Relaxed crystal structures

GaC (P6/mmm), relaxed in r2SCAN+rVV10:
{"group": "P6/mmm", "cell": {"a": 2.543, "c": 9.678}, "sites": [["Ga", "2e", 0, 0, 0.3632], ["C", "2c", "1/3", "2/3", 0]]}

GaC (P-3m1), relaxed in r2SCAN+rVV10:
{"group": "P-3m1", "cell": {"a": 3.179, "c": 5.633}, "sites": [["C", "2c", 0, 0, 0.1182], ["Ga", "2d", "1/3", "2/3", 0.2998]]}

GaC (C2), relaxed in r2SCAN+rVV10:
{"group": "C2", "cell": {"a": 4.274, "b": 7.423, "c": 62.709, "beta": 89.8}, "sites": [["Ga", "4c", 0.2488, 0.3404, 0.0246], ["Ga", "4c", 0.2493, 0.6521, 0.0121], ["Ga", "4c", 0.2469, 0.1517, 0.0614], ["Ga", "4c", 0.2478, 0.8399, 0.0489], ["Ga", "4c", 0.2455, 0.3401, 0.0981], ["Ga", "4c", 0.2456, 0.6519, 0.0856], ["Ga", "4c", 0.2435, 0.1519, 0.1349], ["Ga", "4c", 0.2443, 0.8402, 0.1224], ["Ga", "4c", 0.2431, 0.3402, 0.1717], ["Ga", "4c", 0.243, 0.6523, 0.1592], ["Ga", "4c", 0.2402, 0.1536, 0.2087], ["Ga", "4c", 0.2405, 0.842, 0.196], ["Ga", "4c", 0.2403, 0.3387, 0.2456], ["Ga", "4c", 0.2421, 0.6491, 0.2329], ["Ga", "4c", 0.2356, 0.1387, 0.2818], ["Ga", "4c", 0.2334, 0.8256, 0.2706], ["Ga", "4c", 0.3189, 0.3735, 0.3144], ["Ga", "4c", 0.3056, 0.701, 0.3115], ["C", "4c", 0.0018, -0.0006, 0.4733], ["C", "4c", 0.0018, 0.3327, 0.4733], ["C", "4c", 0.0018, 0.666, 0.4733], ["C", "4c", 0.3353, -0.0006, 0.4733], ["C", "4c", 0.3353, 0.3327, 0.4733], ["C", "4c", 0.3353, 0.666, 0.4733], ["C", "4c", 0.0033, -0.0006, 0.4201], ["C", "4c", 0.0033, 0.3328, 0.4201], ["C", "4c", 0.0033, 0.6661, 0.4201], ["C", "4c", 0.6699, -0.0006, 0.4201], ["C", "4c", 0.6699, 0.3328, 0.4201], ["C", "4c", 0.6699, 0.6661, 0.4201], ["C", "4c", 0.0071, -0.0003, 0.3668], ["C", "4c", 0.0067, 0.3329, 0.3668], ["C", "4c", 0.007, 0.6661, 0.3668], ["C", "4c", 0.3404, -0.0004, 0.3668], ["C", "4c", 0.3404, 0.3329, 0.3668], ["C", "4c", 0.3403, 0.6662, 0.3669]]}

GaC (P21/c), relaxed in r2SCAN+rVV10:
{"group": "P2_1/a", "cell": {"a": 4.248, "b": 4.871, "c": 56.36, "beta": 89.93}, "sites": [["Ga", "4e", -0.0004, 0.0818, 0.021], ["Ga", "4e", -0.0007, 0.5817, 0.0463], ["Ga", "4e", 0.4985, 0.0827, 0.0884], ["Ga", "4e", -0.0018, 0.918, 0.1137], ["Ga", "4e", -0.0028, 0.0842, 0.1557], ["Ga", "4e", -0.0031, 0.5823, 0.1812], ["Ga", "4e", 0.496, 0.0852, 0.2234], ["Ga", "4e", -0.0044, 0.9168, 0.2495], ["Ga", "4e", -0.0049, 0.0893, 0.2921], ["Ga", "4e", -0.0047, 0.5979, 0.3192], ["C", "4e", 0.0835, 0.125, 0.5], ["C", "4e", 0.0835, 0.625, 0.5], ["C", "4e", 0.4171, 0.125, 0.4408], ["C", "4e", 0.4171, 0.625, 0.4408], ["C", "4e", 0.7501, 0.125, 0.4408], ["C", "4e", 0.7501, 0.625, 0.4408], ["C", "4e", 0.0853, 0.125, 0.3815], ["C", "4e", 0.0854, 0.625, 0.3816], ["C", "4e", 0.4183, 0.125, 0.3815], ["C", "4e", 0.4184, 0.625, 0.3816]]}

GaC (P-1), relaxed in r2SCAN+rVV10:
{"group": "P-1", "cell": {"a": 4.268, "b": 4.275, "c": 63.451, "alpha": 91.52, "beta": 87.93, "gamma": 119.95}, "sites": [["Ga", "2i", 0.1532, 0.3131, 0.0062], ["Ga", "2i", 0.3244, 0.6947, 0.0427], ["Ga", "2i", 0.6421, 0.3168, 0.0303], ["Ga", "2i", 0.1202, 0.3256, 0.0791], ["Ga", "2i", 0.8139, 0.6996, 0.0668], ["Ga", "2i", 0.2916, 0.7074, 0.1156], ["Ga", "2i", 0.6093, 0.3296, 0.1032], ["Ga", "2i", 0.0859, 0.3354, 0.1521], ["Ga", "2i", 0.7793, 0.709, 0.1398], ["Ga", "2i", 0.2571, 0.717, 0.1887], ["Ga", "2i", 0.5749, 0.3392, 0.1764], ["Ga", "2i", 0.051, 0.3439, 0.2253], ["Ga", "2i", 0.7439, 0.717, 0.2132], ["Ga", "2i", 0.221, 0.7232, 0.2622], ["Ga", "2i", 0.543, 0.3546, 0.2504], ["Ga", "2i", 0.0395, 0.4027, 0.3037], ["Ga", "2i", 0.7164, 0.7407, 0.2876], ["Ga", "2i", 0.3736, 0.0851, 0.3173], ["C", "2i", 0.5146, -0.0022, 0.4736], ["C", "2i", 0.8479, 0.6645, 0.4736], ["C", "2i", 0.1812, 0.3311, 0.4736], ["C", "2i", 0.848, -0.0022, 0.4736], ["C", "2i", 0.1813, 0.6645, 0.4736], ["C", "2i", 0.5146, 0.3311, 0.4736], ["C", "2i", 0.5399, -0.0078, 0.421], ["C", "2i", 0.8732, 0.6588, 0.421], ["C", "2i", 0.2066, 0.3255, 0.421], ["C", "2i", 0.2065, -0.0078, 0.421], ["C", "2i", 0.5398, 0.6588, 0.421], ["C", "2i", 0.8732, 0.3255, 0.421], ["C", "2i", 0.5661, -0.0155, 0.3682], ["C", "2i", 0.8995, 0.6514, 0.3682], ["C", "2i", 0.2326, 0.318, 0.3682], ["C", "2i", 0.8995, -0.0154, 0.3682], ["C", "2i", 0.2328, 0.6513, 0.3682], ["C", "2i", 0.5663, 0.3181, 0.3682]]}

GaC (P-1), relaxed in r2SCAN+rVV10:
{"group": "P-1", "cell": {"a": 4.279, "b": 6.461, "c": 43.648, "alpha": 88.99, "beta": 86.49, "gamma": 70.73}, "sites": [["Ga", "2i", 0.0746, 0.306, 0.0173], ["Ga", "2i", 0.5135, 0.9074, 0.029], ["Ga", "2i", 0.1609, 0.6719, 0.0382], ["Ga", "2i", 0.601, 0.2728, 0.05], ["Ga", "2i", 0.747, 0.8855, 0.0844], ["Ga", "2i", 0.1872, 0.4862, 0.0961], ["Ga", "2i", 0.8336, 0.2521, 0.1052], ["Ga", "2i", 0.2751, 0.8518, 0.1173], ["Ga", "2i", 0.4195, 0.4672, 0.1514], ["Ga", "2i", 0.8557, 0.0694, 0.1634], ["Ga", "2i", 0.5051, 0.8319, 0.1725], ["Ga", "2i", -0.0502, 0.4345, 0.1848], ["Ga", "2i", 0.0787, 0.0524, 0.219], ["Ga", "2i", 0.5153, 0.6483, 0.2291], ["Ga", "2i", 0.1663, 0.4154, 0.2428], ["Ga", "2i", 0.599, 0.0208, 0.2511], ["Ga", "2i", 0.7157, 0.6493, 0.2846], ["Ga", "2i", 0.2299, 0.2082, 0.3038], ["Ga", "2i", -0.1562, -0.0059, 0.3069], ["Ga", "2i", 0.2419, 0.5866, 0.3112], ["C", "2i", 0.0249, -0.0009, 0.4617], ["C", "2i", 0.825, 0.3991, 0.4617], ["C", "2i", 0.6249, 0.7991, 0.4617], ["C", "2i", 0.4249, 0.1991, 0.4617], ["C", "2i", 0.225, 0.5991, 0.4617], ["C", "2i", 0.3577, -0.001, 0.4617], ["C", "2i", 0.1578, 0.399, 0.4617], ["C", "2i", 0.9577, 0.799, 0.4617], ["C", "2i", 0.7577, 0.199, 0.4617], ["C", "2i", 0.5578, 0.599, 0.4617], ["C", "2i", 0.0739, -0.0027, 0.3851], ["C", "2i", 0.8738, 0.3972, 0.385], ["C", "2i", 0.6737, 0.7973, 0.385], ["C", "2i", 0.4738, 0.1973, 0.3852], ["C", "2i", 0.274, 0.5973, 0.3848], ["C", "2i", 0.741, -0.0026, 0.3851], ["C", "2i", 0.5413, 0.3971, 0.385], ["C", "2i", 0.3411, 0.7975, 0.385], ["C", "2i", 0.1411, 0.1973, 0.3851], ["C", "2i", 0.9407, 0.5973, 0.3849]]}

GaC (C2), relaxed in r2SCAN+rVV10:
{"group": "C2", "cell": {"a": 4.27, "b": 7.426, "c": 42.385, "beta": 92.39}, "sites": [["Ga", "4c", 0.1455, -0.0106, 0.2457], ["Ga", "4c", 0.1496, 0.6755, 0.2617], ["Ga", "4c", 0.1712, 0.1894, 0.2993], ["Ga", "4c", 0.1798, 0.5, 0.318], ["Ga", "4c", 0.1907, 0.0046, 0.354], ["Ga", "4c", 0.1974, 0.693, 0.3726], ["Ga", "4c", 0.2135, 0.1913, 0.409], ["Ga", "4c", 0.2206, 0.5036, 0.4272], ["Ga", "4c", 0.2123, 0.5505, 0.2008], ["Ga", "4c", 0.2354, 0.0029, 0.4635], ["Ga", "4c", 0.2429, 0.6911, 0.4819], ["Ga", "4c", 0.2749, 0.7224, 0.8028], ["C", "4c", 0.0141, 0.0119, 0.0395], ["C", "4c", 0.0141, 0.3452, 0.0395], ["C", "4c", 0.0141, 0.6786, 0.0395], ["C", "4c", 0.1235, 0.1789, 0.8813], ["C", "4c", 0.1233, 0.5121, 0.8813], ["C", "4c", 0.1232, 0.8456, 0.8813], ["C", "4c", 0.1806, 0.1786, 0.0395], ["C", "4c", 0.1806, 0.5119, 0.0395], ["C", "4c", 0.1806, 0.8452, 0.0395], ["C", "4c", 0.2103, 0.1788, 0.1187], ["C", "4c", 0.2101, 0.5122, 0.1186], ["C", "4c", 0.2102, 0.8456, 0.1187]]}
